Relaxed point defects in ZrTiS4 (P-3m1)

Each is one defect in a periodic cell, named by the atoms that it adds and removes. Nearby atoms may have rearranged, and its site needn't be the most stable one. Unless it was free, the lattice is the bulk crystal's, which may come from another functional.

One S vacancy (S35Ti9Zr9, charge +2), loosely relaxed in r2SCAN+rVV10:
53
Lattice="10.6584 0 0 5.3292 9.2304 0 0 0 11.5752" pbc="T T T"
Zr 5.326 3.056 0.194
Zr 7.119 6.164 0.237
Zr 14.192 6.167 0.201
S 3.416 2.075 1.488
S 7.252 2.069 1.471
S 8.936 4.98 1.483
S 12.389 5.003 1.491
S 10.658 8.21 1.491
S 7.003 8.337 1.467
S 14.302 8.331 1.465
S 5.324 5.126 1.658
S 1.782 1.026 4.443
S 5.333 1.026 4.441
S 8.89 1.028 4.438
S 3.555 4.097 4.45
S 10.662 4.097 4.436
S 5.33 7.18 4.449
S 8.879 7.178 4.44
S 12.437 7.179 4.436
S 7.109 4.098 4.451
Ti 3.552 0.002 5.798
Ti 7.099 0 5.792
Ti 10.653 0.004 5.793
Ti 1.776 3.076 5.792
Ti 5.328 3.076 5.79
Ti 8.878 3.075 5.792
Ti 7.115 6.158 5.793
Ti 10.663 6.151 5.783
Ti 14.211 6.157 5.79
S 3.551 2.047 7.147
S 7.106 2.048 7.144
S 10.657 2.047 7.136
S 5.321 5.123 7.144
S 8.882 5.127 7.141
S 12.427 5.125 7.141
S 7.108 8.199 7.145
S 10.662 8.202 7.144
S 14.21 8.2 7.142
S 1.755 1.044 10.024
S 8.88 1.036 10.01
S 10.655 4.079 10.034
S 5.322 1.102 10.12
S 3.657 4.171 10.077
S 6.977 4.192 10.079
S 5.338 7.022 10.083
S 8.821 7.145 10.139
S 12.487 7.138 10.13
Zr 1.918 3.163 11.339
Zr 8.729 3.166 11.314
Zr 5.324 9.063 11.297
Zr 7.099 0.001 11.54
Zr 8.888 9.229 11.548
Zr 10.655 6.163 11.566

One Zr vacancy (S36Ti9Zr8, charge -4), loosely relaxed in r2SCAN+rVV10:
53
Lattice="10.6584 0 0 5.3292 9.2304 0 0 0 11.5752" pbc="T T T"
Zr 8.946 2.976 0.011
Zr 12.362 2.975 0.003
Zr 12.552 9.228 0.007
Zr 10.653 6.151 0.112
S 3.574 2.069 1.472
S 7.079 2.074 1.481
S 10.659 2.111 1.534
S 5.33 5.112 1.48
S 8.85 5.129 1.489
S 12.462 5.115 1.485
S 7.121 8.2 1.494
S 10.646 8.241 1.488
S 14.168 8.184 1.53
S 1.78 1.029 4.444
S 8.884 1.03 4.442
S 10.663 4.087 4.417
S 5.331 7.178 4.437
S 8.866 7.185 4.418
S 12.453 7.193 4.414
S 5.333 1.047 4.464
S 3.568 4.099 4.453
S 7.097 4.1 4.453
Ti 10.665 6.148 5.702
Ti -0.001 0.001 5.787
Ti 3.552 0.002 5.787
Ti 7.105 0 5.788
Ti 8.873 3.086 5.797
Ti 12.427 3.087 5.805
Ti 3.559 6.144 5.766
Ti 7.113 6.144 5.777
Ti 5.321 3.084 5.872
S 10.655 2.054 7.137
S 8.888 5.131 7.121
S 12.418 5.132 7.119
S 7.102 8.202 7.132
S 10.653 8.185 7.11
S 14.206 8.202 7.13
S 3.533 2.039 7.16
S 7.12 2.046 7.157
S 5.322 5.145 7.156
S 1.814 1.056 10.045
S 5.321 7.129 10.038
S 5.333 0.997 10.086
S 8.855 1.041 10.084
S 3.516 4.126 10.088
S 7.133 4.112 10.085
S 10.65 4.13 10.088
S 8.902 7.166 10.084
S 12.403 7.17 10.09
Zr 5.326 3.091 11.456
Zr 3.427 0.004 11.566
Zr 7.038 6.268 11.561
Zr 14.27 6.268 11.568

One Zr vacancy (S36Ti9Zr8, charge -2, atomic moments summing to 1.3 μB), loosely relaxed in r2SCAN+rVV10:
53
Lattice="10.6584 0 0 5.3292 9.2304 0 0 0 11.5752" pbc="T T T"
Zr 8.924 3.006 0.005
Zr 12.373 3.041 0.129
Zr 10.643 6.147 0.064
Zr 8.813 9.211 0.125
S 14.198 8.201 1.441
S 7.088 2.033 1.461
S 3.596 2.084 1.539
S 10.654 2.057 1.513
S 5.302 5.133 1.464
S 8.859 5.127 1.496
S 12.481 5.194 1.51
S 7.088 8.215 1.495
S 10.728 8.217 1.508
S 1.777 1.031 4.44
S 5.332 1.033 4.45
S 8.883 1.031 4.439
S 3.565 4.105 4.449
S 7.105 4.104 4.445
S 10.665 4.106 4.43
S 5.329 7.18 4.441
S 8.871 7.185 4.431
S 12.442 7.185 4.432
Ti 7.103 0.004 5.788
Ti 10.658 0.001 5.788
Ti 5.32 3.085 5.821
Ti 8.87 3.079 5.787
Ti 12.425 3.077 5.787
Ti 10.665 6.147 5.754
Ti 3.56 6.156 5.787
Ti 7.116 6.153 5.786
Ti 8.883 9.228 5.786
S 3.543 2.048 7.141
S 7.114 2.049 7.143
S 10.656 2.054 7.133
S 5.32 5.128 7.143
S 8.88 5.129 7.129
S 12.419 5.129 7.126
S 7.102 8.203 7.134
S 10.654 8.2 7.124
S 14.208 8.203 7.134
S 12.385 7.155 10.041
S 1.78 1.037 10.124
S 5.252 1.02 10.059
S 8.893 1.024 10.074
S 3.5 4.044 10.057
S 7.118 4.11 10.075
S 10.68 4.103 10.11
S 5.327 7.181 10.055
S 8.891 7.209 10.116
Zr 7.167 0.035 11.447
Zr 3.613 6.194 11.441
Zr 5.334 3.088 11.509
Zr 7.053 6.231 11.566

One Zr vacancy (S36Ti9Zr8, charge -3, atomic moments summing to 0.6 μB), relaxed in r2SCAN+rVV10:
53
Lattice="10.6584 0 0 5.3292 9.2304 0 0 0 11.5752" pbc="T T T"
Zr 12.39 3.007 0.028
Zr 12.534 9.22 0.019
Zr 8.951 2.977 0.057
Zr 10.639 6.156 0.087
S 3.581 2.062 1.488
S 7.081 2.06 1.503
S 10.681 2.091 1.529
S 5.331 5.118 1.469
S 8.844 5.149 1.484
S 12.45 5.131 1.5
S 7.098 8.217 1.463
S 10.63 8.233 1.497
S 14.162 8.165 1.526
S 1.779 1.031 4.443
S 8.882 1.03 4.443
S 7.103 4.104 4.449
S 10.664 4.096 4.423
S 5.327 7.178 4.437
S 8.866 7.184 4.42
S 12.443 7.187 4.421
S 5.332 1.044 4.459
S 3.569 4.103 4.451
Ti 10.672 6.149 5.713
Ti 3.55 0.001 5.787
Ti 7.106 0.001 5.787
Ti 10.658 0.001 5.787
Ti 8.864 3.087 5.797
Ti 12.418 3.088 5.802
Ti 3.566 6.145 5.768
Ti 7.121 6.145 5.775
Ti 5.313 3.083 5.861
S 10.658 2.055 7.136
S 5.32 5.137 7.15
S 8.881 5.129 7.123
S 12.416 5.13 7.12
S 7.104 8.202 7.131
S 10.654 8.189 7.114
S 14.207 8.202 7.129
S 3.541 2.046 7.152
S 7.118 2.049 7.153
S 1.819 1.073 10.047
S 5.3 7.149 10.041
S 5.351 1.007 10.079
S 8.881 1.022 10.109
S 3.531 4.109 10.071
S 7.136 4.09 10.086
S 10.65 4.121 10.107
S 8.898 7.177 10.067
S 12.402 7.175 10.084
Zr 5.341 3.086 11.486
Zr 14.252 6.232 11.545
Zr 7.028 6.262 11.514
Zr 3.447 0.016 11.554

One Zr vacancy (S36Ti9Zr8, charge -1, atomic moments summing to 2 μB), loosely relaxed in r2SCAN+rVV10:
53
Lattice="10.6584 0 0 5.3292 9.2304 0 0 0 11.5752" pbc="T T T"
Zr 8.917 3.029 0.045
Zr 10.664 6.153 0.045
Zr 12.374 3.033 0.097
Zr 8.837 9.216 0.052
S 14.263 8.253 1.41
S 10.65 2.04 1.51
S 3.583 2.061 1.521
S 7.069 2.051 1.488
S 5.31 5.133 1.459
S 8.856 5.154 1.502
S 12.48 5.17 1.512
S 7.106 8.206 1.487
S 10.691 8.213 1.529
S 1.776 1.03 4.439
S 5.329 1.03 4.448
S 8.884 1.03 4.436
S 3.562 4.1 4.448
S 7.103 4.099 4.446
S 10.661 4.102 4.434
S 5.329 7.183 4.437
S 8.871 7.186 4.432
S 12.445 7.188 4.429
Ti 3.555 -0.001 5.788
Ti 7.102 0.003 5.783
Ti 10.657 0.001 5.787
Ti 5.328 3.084 5.797
Ti 8.875 3.073 5.782
Ti 12.43 3.073 5.785
Ti 10.658 6.149 5.778
Ti 3.556 6.16 5.789
Ti 7.111 6.158 5.792
S 3.541 2.045 7.144
S 7.115 2.047 7.142
S 10.657 2.049 7.137
S 5.325 5.13 7.141
S 8.883 5.133 7.128
S 12.424 5.133 7.125
S 7.102 8.203 7.136
S 10.656 8.203 7.124
S 14.209 8.203 7.132
S 5.289 1.025 10.045
S 12.396 7.177 10.044
S 8.873 1.032 10.085
S 3.5 4.068 10.064
S 7.125 4.087 10.07
S 10.668 4.107 10.108
S 5.328 7.2 10.064
S 8.912 7.187 10.081
S 1.717 0.986 10.167
Zr 7.144 0.017 11.521
Zr 5.318 3.086 11.526
Zr 3.601 6.209 11.474
Zr 7.065 6.212 11.526

One Ti vacancy (S36Ti8Zr9, charge -4), relaxed in r2SCAN+rVV10:
53
Lattice="10.6584 0 0 5.3292 9.2304 0 0 0 11.5752" pbc="T T T"
Zr 5.333 3.076 0.034
Zr 8.885 3.077 0.002
S 3.546 2.041 1.497
S 7.119 2.04 1.504
S 10.662 2.046 1.493
S 5.336 5.143 1.498
S 8.893 5.131 1.479
S 12.435 5.13 1.482
S 7.109 8.2 1.485
S 10.665 8.188 1.474
S 14.215 8.203 1.492
S 1.865 1.063 4.401
S 8.792 1.066 4.399
S 10.665 4.085 4.421
S 5.329 7.036 4.385
S 8.881 7.184 4.429
S 12.442 7.18 4.434
S 5.336 1.011 4.455
S 3.547 4.099 4.468
S 7.121 4.097 4.481
Ti 5.343 3.072 5.645
Ti 1.717 2.939 5.767
Ti 8.973 2.927 5.777
Ti 3.627 6.28 5.798
Ti 7.029 6.294 5.791
Ti 8.756 9.227 5.779
Ti 12.573 9.226 5.789
Ti 10.66 6.149 5.919
S 3.553 2.044 7.134
S 7.112 2.042 7.136
S 5.331 5.136 7.145
S 8.876 5.124 7.083
S 12.446 5.126 7.1
S 10.662 8.211 7.11
S 10.667 2.184 7.181
S 7.206 8.156 7.167
S 14.134 8.161 7.163
S 1.778 1.023 10.079
S 5.33 1.037 10.09
S 8.883 1.026 10.072
S 3.56 4.097 10.087
S 7.101 4.094 10.082
S 10.655 4.083 10.064
S 5.331 7.18 10.072
S 8.874 7.183 10.06
S 12.447 7.185 10.062
Zr 10.664 6.149 11.529
Zr 7.113 0 11.568
Zr 12.435 3.079 11.573
Zr 7.107 6.147 11.56
Zr 3.555 6.151 11.568
Zr 5.328 9.229 11.57
Zr 8.883 9.223 11.571

One Ti vacancy (S36Ti8Zr9, charge -2, atomic moments summing to 1.2 μB), loosely relaxed in r2SCAN+rVV10:
53
Lattice="10.6584 0 0 5.3292 9.2304 0 0 0 11.5752" pbc="T T T"
Zr 5.334 3.076 0.015
Zr 7.109 6.151 0.001
S 3.55 2.045 1.498
S 7.12 2.045 1.494
S 10.66 2.049 1.486
S 5.333 5.134 1.499
S 8.895 5.129 1.484
S 12.433 5.131 1.476
S 7.109 8.203 1.498
S 10.664 8.194 1.479
S 14.215 8.203 1.487
S 5.37 1.04 4.424
S 3.58 4.112 4.419
S 7.119 4.084 4.435
S 10.669 4.111 4.423
S 8.901 7.168 4.406
S 12.42 7.165 4.429
S 1.882 1.076 4.468
S 8.804 1.06 4.485
S 5.319 7.111 4.482
Ti 5.407 3.113 5.724
Ti 7.05 6.249 5.738
Ti 3.534 0.044 5.757
Ti 1.791 3.038 5.783
Ti 8.945 2.973 5.823
Ti 10.592 6.108 5.838
Ti 14.208 6.182 5.785
Ti 12.466 9.177 5.809
S 3.581 2.057 7.135
S 10.677 2.117 7.085
S 5.331 5.11 7.14
S 8.879 5.14 7.127
S 12.418 5.111 7.147
S 14.115 8.144 7.102
S 7.196 8.16 7.081
S 10.63 8.179 7.142
S 7.098 2.054 7.159
S 1.779 1.023 10.072
S 5.326 1.03 10.087
S 8.884 1.023 10.076
S 3.561 4.095 10.085
S 7.096 4.099 10.082
S 10.661 4.091 10.067
S 5.332 7.177 10.072
S 8.873 7.182 10.069
S 12.444 7.181 10.069
Zr 10.658 6.151 11.548
Zr 1.78 3.074 11.567
Zr 8.882 3.08 11.565
Zr 3.558 6.151 11.57
Zr 5.335 9.226 11.569
Zr 8.882 9.227 11.574
Zr 12.435 9.229 11.568

One Ti vacancy (S36Ti8Zr9, charge -3, atomic moments summing to 0.7 μB), loosely relaxed in r2SCAN+rVV10:
53
Lattice="10.6584 0 0 5.3292 9.2304 0 0 0 11.5752" pbc="T T T"
Zr 1.778 3.073 -0.001
Zr 5.332 3.071 0.023
S 3.551 2.044 1.501
S 7.119 2.043 1.501
S 10.664 2.046 1.498
S 5.332 5.136 1.493
S 8.891 5.128 1.475
S 12.435 5.129 1.481
S 7.109 8.205 1.491
S 10.663 8.194 1.48
S 14.215 8.203 1.491
S 5.344 1.038 4.449
S 1.905 1.093 4.421
S 8.789 1.051 4.415
S 3.577 4.102 4.446
S 10.672 4.088 4.417
S 5.314 7.07 4.412
S 8.88 7.187 4.42
S 12.427 7.161 4.419
S 7.121 4.102 4.475
Ti 5.406 3.115 5.703
Ti 3.482 0.038 5.78
Ti 8.977 2.901 5.789
Ti 1.757 3.001 5.789
Ti 14.241 6.221 5.778
Ti 7.02 6.323 5.779
Ti 12.516 9.185 5.786
Ti 10.592 6.106 5.863
S 7.118 2.036 7.146
S 3.571 2.062 7.147
S 5.326 5.134 7.149
S 8.878 5.121 7.091
S 12.422 5.122 7.121
S 14.093 8.129 7.146
S 10.654 8.184 7.116
S 10.684 2.154 7.156
S 7.211 8.172 7.154
S 1.777 1.023 10.074
S 5.331 1.031 10.081
S 8.883 1.021 10.065
S 3.559 4.096 10.085
S 7.103 4.096 10.086
S 10.66 4.088 10.069
S 5.329 7.181 10.068
S 8.873 7.182 10.065
S 12.443 7.182 10.061
Zr 10.664 6.152 11.539
Zr 0 -0.001 11.569
Zr 3.555 0 11.57
Zr 8.886 3.067 11.571
Zr 3.555 6.154 11.565
Zr 7.106 6.155 11.566
Zr 12.44 9.228 11.567

One Ti vacancy (S36Ti8Zr9, charge -1, atomic moments summing to 1.9 μB), loosely relaxed in r2SCAN+rVV10:
53
Lattice="10.6584 0 0 5.3292 9.2304 0 0 0 11.5752" pbc="T T T"
Zr 5.336 3.074 0.015
Zr 7.108 6.152 0.002
S 3.549 2.043 1.502
S 7.12 2.046 1.503
S 10.66 2.047 1.5
S 5.333 5.134 1.505
S 8.896 5.126 1.484
S 12.435 5.131 1.481
S 7.107 8.205 1.502
S 10.667 8.195 1.481
S 14.217 8.203 1.497
S 5.313 1.049 4.419
S 3.563 4.073 4.419
S 7.088 4.091 4.417
S 10.66 4.114 4.415
S 8.908 7.159 4.413
S 12.415 7.161 4.378
S 1.876 1.064 4.528
S 8.814 1.051 4.511
S 5.325 7.122 4.524
Ti 10.6 6.114 5.733
Ti 14.191 6.14 5.711
Ti 12.418 9.205 5.701
Ti 1.806 3.084 5.85
Ti 5.397 3.107 5.826
Ti 8.903 3.055 5.803
Ti 7.09 6.171 5.76
Ti 3.577 0.018 5.867
S 10.671 2.105 7.039
S 14.121 8.158 7.038
S 5.336 5.108 7.147
S 8.908 5.135 7.146
S 12.434 5.151 7.143
S 7.185 8.17 7.058
S 10.684 8.171 7.146
S 3.582 2.064 7.185
S 7.087 2.066 7.151
S 1.777 1.022 10.073
S 5.329 1.029 10.085
S 8.887 1.02 10.059
S 3.56 4.094 10.086
S 7.1 4.098 10.08
S 10.662 4.091 10.06
S 5.335 7.178 10.068
S 8.874 7.178 10.063
S 12.446 7.182 10.063
Zr 10.659 6.15 11.549
Zr 7.113 0.001 11.57
Zr 1.776 3.074 11.573
Zr 8.886 3.071 11.563
Zr 3.559 6.153 11.57
Zr 5.33 9.229 11.571
Zr 8.884 9.223 11.571

One interstitial S atom (S37Ti9Zr9, charge -2), loosely relaxed in r2SCAN+rVV10:
55
Lattice="10.6584 0 0 5.3292 9.2304 0 0 0 11.5752" pbc="T T T"
Zr 3.492 0.039 0.234
Zr 1.781 3.042 0.205
Zr 0.082 0.055 0.272
S 5.38 5.079 1.236
S 8.824 5.082 1.25
S 7.095 2.106 1.261
S 10.213 2.241 1.489
S 4.003 2.288 1.478
S 12.439 5.165 1.511
S 7.087 7.748 1.463
S 10.695 8.183 1.522
S 14.171 8.17 1.518
S 1.861 1.178 1.836
S 7.115 4.105 4.429
S 12.442 7.175 4.438
S 5.317 1.01 4.459
S 8.892 1.012 4.457
S 3.539 4.092 4.456
S 10.679 4.084 4.458
S 5.33 7.199 4.456
S 8.897 7.199 4.458
S 1.771 1.015 4.665
Ti 7.116 0.005 5.778
Ti 5.32 3.081 5.791
Ti 8.879 3.083 5.803
Ti 14.196 6.148 5.78
Ti 7.103 6.151 5.788
Ti 10.657 6.159 5.771
Ti 12.413 3.1 5.879
Ti 8.917 9.216 5.888
Ti 15.959 9.202 5.873
S 7.101 2.039 7.125
S 5.323 5.128 7.122
S 8.884 5.132 7.125
S 3.597 2.07 7.186
S 10.617 2.07 7.192
S 12.43 5.152 7.16
S 7.098 8.154 7.185
S 10.67 8.18 7.167
S 14.178 8.184 7.16
S 7.1 4.082 9.745
S 5.255 0.866 10.01
S 8.952 0.893 10.032
S 3.399 4.107 10.016
S 10.78 4.114 10.032
S 12.429 7.175 10.027
S 5.259 7.287 10.018
S 8.955 7.284 10.028
S 1.766 1.01 10.154
Zr 5.33 3.059 11.178
Zr 8.874 3.07 11.221
Zr 7.103 6.147 11.222
Zr 7.109 0.009 11.522
Zr 3.569 6.172 11.512
Zr 10.639 6.159 11.532

One interstitial Zr atom (S36Ti9Zr10, charge +4), loosely relaxed in r2SCAN+rVV10:
55
Lattice="10.6584 0 0 5.3292 9.2304 0 0 0 11.5752" pbc="T T T"
Zr 5.329 3.072 0.126
S 10.654 1.995 1.402
S 7.054 8.231 1.392
S 10.661 8.222 1.445
S 14.254 8.236 1.405
S 3.509 2.022 1.498
S 7.154 2.017 1.504
S 8.867 5.115 1.461
S 12.442 5.12 1.459
S 5.332 5.178 1.507
Zr 0.003 0 3.017
S 10.658 4.084 4.44
S 8.868 7.198 4.445
S 12.455 7.194 4.444
S 1.763 1.018 4.518
S 5.335 1.013 4.489
S 8.918 1.018 4.525
S 3.544 4.105 4.481
S 7.12 4.104 4.474
S 5.345 7.203 4.51
Ti 10.66 6.138 5.629
Ti 7.189 6.099 5.85
Ti 5.364 3.084 5.876
Ti 1.821 3.155 5.872
Ti 8.871 3.175 5.852
Ti 14.137 6.069 5.856
Ti 8.977 9.211 5.877
Ti 12.328 9.186 5.87
Ti 10.648 0.006 6.19
S 5.332 5.146 7.148
S 3.539 2.05 7.162
S 7.12 2.046 7.156
S 10.662 2.112 7.21
S 8.922 5.147 7.167
S 12.401 5.149 7.167
S 7.158 8.174 7.207
S 10.661 8.161 7.179
S 14.167 8.172 7.207
S 1.834 1.064 9.952
S 5.323 1.086 10.044
S 8.816 1.059 9.95
S 7.049 4.071 10.042
S 10.655 4.082 10.05
S 5.32 7.101 9.964
S 8.864 7.186 10.045
S 3.606 4.07 10.059
S 12.444 7.176 10.052
Zr 0.007 0.005 11.171
Zr 3.607 0.022 11.486
Zr 7.064 0.027 11.485
Zr 1.821 3.111 11.494
Zr 8.825 3.105 11.494
Zr 3.551 6.102 11.513
Zr 7.108 6.09 11.498
Zr 10.652 6.149 11.55

One interstitial Ti atom (S36Ti10Zr9, charge +4), loosely relaxed in r2SCAN+rVV10:
55
Lattice="10.6584 0 0 5.3292 9.2304 0 0 0 11.5752" pbc="T T T"
Zr 3.552 6.127 0.004
Zr 10.657 6.157 0.004
Zr 5.326 3.075 0.169
S 10.659 1.947 1.501
S 3.509 2.019 1.541
S 7.155 2.016 1.54
S 8.874 5.12 1.498
S 12.438 5.121 1.499
S 10.66 8.212 1.502
S 7.02 8.252 1.499
S 14.294 8.255 1.508
S 5.331 5.181 1.551
Ti 0.003 0.005 3.035
S 1.721 0.993 4.413
S 5.336 1.015 4.428
S 8.964 0.995 4.422
S 3.545 4.111 4.423
S 7.121 4.109 4.425
S 10.66 4.092 4.394
S 8.874 7.191 4.395
S 12.448 7.188 4.396
S 5.343 7.259 4.414
Ti 10.657 6.143 5.618
Ti 5.361 3.087 5.818
Ti 8.88 3.168 5.794
Ti 12.47 3.151 5.797
Ti 7.185 6.112 5.786
Ti 14.138 6.078 5.792
Ti 8.962 9.214 5.799
Ti 12.331 9.185 5.798
Ti 10.642 0 6.1
S 3.529 2.041 7.092
S 7.125 2.038 7.092
S 8.908 5.142 7.121
S 12.409 5.139 7.117
S 5.33 5.154 7.086
S 7.152 8.182 7.149
S 10.656 8.175 7.123
S 10.663 2.104 7.153
S 14.167 8.176 7.152
S 1.835 1.058 10.009
S 8.818 1.053 10.014
S 5.32 7.103 10.009
S 5.327 1.071 10.129
S 3.592 4.078 10.133
S 7.066 4.079 10.126
S 10.659 4.078 10.098
S 8.859 7.185 10.089
S 12.455 7.178 10.093
Zr 5.339 9.228 11.254
Zr 3.591 0.002 11.561
Zr 7.081 0.002 11.563
Zr 1.803 3.1 11.56
Zr 8.852 3.095 11.564
Zr 7.106 6.12 11.568

One interstitial Ti atom (S36Ti10Zr9, charge +3, atomic moments summing to 0.8 μB), loosely relaxed in r2SCAN+rVV10:
55
Lattice="10.6584 0 0 5.3292 9.2304 0 0 0 11.5752" pbc="T T T"
Zr 3.545 6.13 0.002
Zr 10.656 6.151 0.007
Zr 5.324 3.075 0.144
S 3.512 2.02 1.533
S 7.152 2.02 1.53
S 10.661 1.96 1.492
S 8.874 5.116 1.501
S 12.438 5.122 1.505
S 5.333 5.178 1.538
S 7.034 8.247 1.494
S 10.661 8.207 1.496
S 14.281 8.248 1.498
Ti 0.003 0 3.072
S 1.738 0.993 4.427
S 5.336 1.025 4.426
S 8.934 0.993 4.424
S 3.541 4.111 4.429
S 7.13 4.115 4.434
S 10.662 4.083 4.395
S 5.342 7.241 4.402
S 8.872 7.19 4.388
S 12.448 7.184 4.394
Ti 10.656 6.153 5.63
Ti 1.816 3.146 5.793
Ti 5.358 3.092 5.827
Ti 8.883 3.163 5.796
Ti 7.196 6.132 5.8
Ti 14.126 6.094 5.803
Ti 8.965 9.219 5.786
Ti 12.335 9.194 5.784
Ti 10.644 0.012 6.056
S 3.538 2.045 7.104
S 7.12 2.04 7.098
S 8.915 5.14 7.126
S 12.402 5.134 7.125
S 5.327 5.152 7.087
S 10.656 8.169 7.126
S 10.656 2.098 7.162
S 7.134 8.168 7.156
S 14.178 8.163 7.156
S 1.829 1.058 10.017
S 8.827 1.051 10.018
S 5.321 7.103 10.015
S 5.327 1.064 10.119
S 3.592 4.082 10.118
S 7.069 4.084 10.12
S 10.66 4.08 10.092
S 8.866 7.184 10.084
S 12.447 7.177 10.092
Zr 5.339 9.221 11.286
Zr 3.586 -0.001 11.559
Zr 7.085 0.002 11.56
Zr 1.802 3.105 11.562
Zr 8.856 3.096 11.562
Zr 7.114 6.129 11.568

Zr in place of one S atom (S35Ti9Zr10, charge +2), loosely relaxed in r2SCAN+rVV10:
54
Lattice="10.6584 0 0 5.3292 9.2304 0 0 0 11.5752" pbc="T T T"
Zr 1.852 3.069 0.094
Zr 5.349 9.15 0.1
Zr 8.993 9.159 0.085
S 7.174 1.965 1.444
S 8.984 5.095 1.438
S 10.782 8.12 1.434
S 3.628 2.003 1.53
S 10.71 2.013 1.507
S 5.373 5.094 1.465
S 12.465 5.132 1.463
S 14.212 8.15 1.458
S 7.179 8.154 1.515
S 3.614 4.244 4.332
S 6.889 4.222 4.323
S 5.235 7.055 4.319
S 5.195 1.087 4.434
S 8.79 7.298 4.426
S 12.327 7.265 4.409
S 8.811 1.125 4.487
S 10.552 4.147 4.5
S 1.459 1.21 5.001
Ti 8.469 3.316 5.591
Ti 12.541 3.477 5.595
Ti 15.696 8.939 5.572
Ti 6.953 0.043 5.681
Ti 10.589 6.27 5.7
Ti 5.186 3.117 5.823
Ti 7.056 6.275 5.798
Ti 3.552 0.013 5.86
Ti 3.578 6.155 5.878
S 7.062 2.147 7.089
S 8.773 5.142 7.07
S 12.342 5.232 7.13
S 14.11 8.26 7.133
S 3.471 2.226 7.206
S 5.245 5.189 7.182
S 6.928 8.183 7.182
S 10.589 8.267 7.177
Zr 1.238 1.329 7.683
S 5.342 0.993 10.048
S 9.024 0.987 10.019
S 10.754 3.971 10.013
S 12.512 7.127 9.984
S 1.866 0.957 10.121
S 3.588 4.028 10.069
S 7.158 4.056 10.052
S 5.393 7.164 10.078
S 8.915 7.168 10.057
Zr 10.722 6.108 11.433
Zr 12.485 9.197 11.442
Zr 3.615 6.095 11.509
Zr 5.387 3.038 11.56
Zr 8.917 3.046 11.565
Zr 7.163 6.095 11.554

Zr in place of one S atom (S35Ti9Zr10, charge +6), relaxed in r2SCAN+rVV10:
54
Lattice="10.6584 0 0 5.3292 9.2304 0 0 0 11.5752" pbc="T T T"
Zr 8.944 9.178 0.043
Zr 12.377 9.177 0.029
Zr 1.845 3.097 0.224
Zr 8.826 3.091 0.211
Zr 5.33 9.142 0.225
S 5.339 5.123 1.449
S 3.6 2.003 1.538
S 7.091 1.994 1.528
S 8.917 5.16 1.511
S 12.425 5.17 1.515
S 7.158 8.181 1.532
S 10.676 8.172 1.528
S 14.169 8.183 1.526
S 10.669 2.039 1.572
S 3.699 4.207 4.341
S 5.331 7 4.345
S 5.318 1.087 4.441
S 6.94 4.219 4.355
S 8.843 7.18 4.45
S 12.46 7.176 4.437
S 1.709 1.084 4.478
S 8.926 1.081 4.478
S 10.649 4.047 4.495
Ti 2.039 3.249 5.501
Ti 8.608 3.245 5.495
Ti 5.319 8.951 5.455
Ti 10.654 6.21 5.718
Ti 8.91 9.222 5.705
Ti 12.378 9.215 5.7
Ti 5.325 3.08 5.913
Ti 14.202 6.182 5.906
Ti 7.106 6.181 5.956
S 3.445 2.114 7.099
S 7.198 2.103 7.087
S 8.885 5.042 7.088
S 12.426 5.053 7.091
S 10.649 8.225 7.099
S 6.997 8.311 7.079
S 14.291 8.304 7.071
S 5.316 5.146 7.22
Zr 10.684 1.986 8.808
S 1.788 1.021 10.05
S 8.903 1.022 10.023
S 10.68 4.037 10.017
S 12.423 7.179 10.049
S 5.329 0.99 10.075
S 3.49 4.04 10.101
S 7.179 4.048 10.099
S 5.339 7.249 10.098
S 8.911 7.189 10.056
Zr 5.336 3.078 11.529
Zr 3.572 6.128 11.51
Zr 7.101 6.128 11.512
Zr 10.663 6.19 11.56

Ti in place of one S atom (S35Ti10Zr9, charge +2), loosely relaxed in r2SCAN+rVV10:
54
Lattice="10.6584 0 0 5.3292 9.2304 0 0 0 11.5752" pbc="T T T"
Zr 3.529 0 0.013
Zr 12.374 3.151 0.057
Zr 15.878 9.22 0.062
S 3.482 2.058 1.489
S 7.046 2.055 1.472
S 10.601 2.07 1.485
S 5.258 5.163 1.468
S 8.836 5.165 1.466
S 12.362 5.189 1.47
S 10.611 8.223 1.451
S 14.11 8.22 1.47
S 7.056 8.251 1.488
S 3.688 4.178 4.347
S 7.005 4.157 4.304
S 5.326 7.017 4.336
S 5.332 1.025 4.412
S 8.9 7.204 4.409
S 12.447 7.191 4.422
S 8.948 1.039 4.508
S 10.687 4.066 4.532
S 1.57 1.146 5.061
Ti 8.589 3.249 5.583
Ti 5.175 8.858 5.646
Ti 2.011 3.399 5.673
Ti 10.702 6.205 5.699
Ti 12.419 9.229 5.688
Ti 5.315 3.069 5.803
Ti 7.159 6.188 5.799
Ti 9.027 9.158 5.802
Ti 3.658 6.103 5.887
S 7.174 2.086 7.085
S 8.875 5.065 7.07
S 3.649 2.157 7.209
S 5.348 5.121 7.169
S 12.447 5.177 7.167
S 7.075 8.069 7.187
S 10.693 8.207 7.165
S 14.209 8.193 7.162
Ti 1.647 1.103 7.579
S 1.681 1.066 10.012
S 5.239 1.063 10.049
S 8.804 7.217 10.045
S 12.378 7.201 10.026
S 8.849 1.054 10.059
S 3.477 4.104 10.069
S 7.037 4.128 10.064
S 10.608 4.098 10.056
S 5.271 7.222 10.062
Zr 7.033 0.037 11.499
Zr 10.587 6.18 11.495
Zr 14.156 6.173 11.511
Zr 5.27 3.107 11.57
Zr 8.802 3.113 11.568
Zr 7.042 6.176 11.559
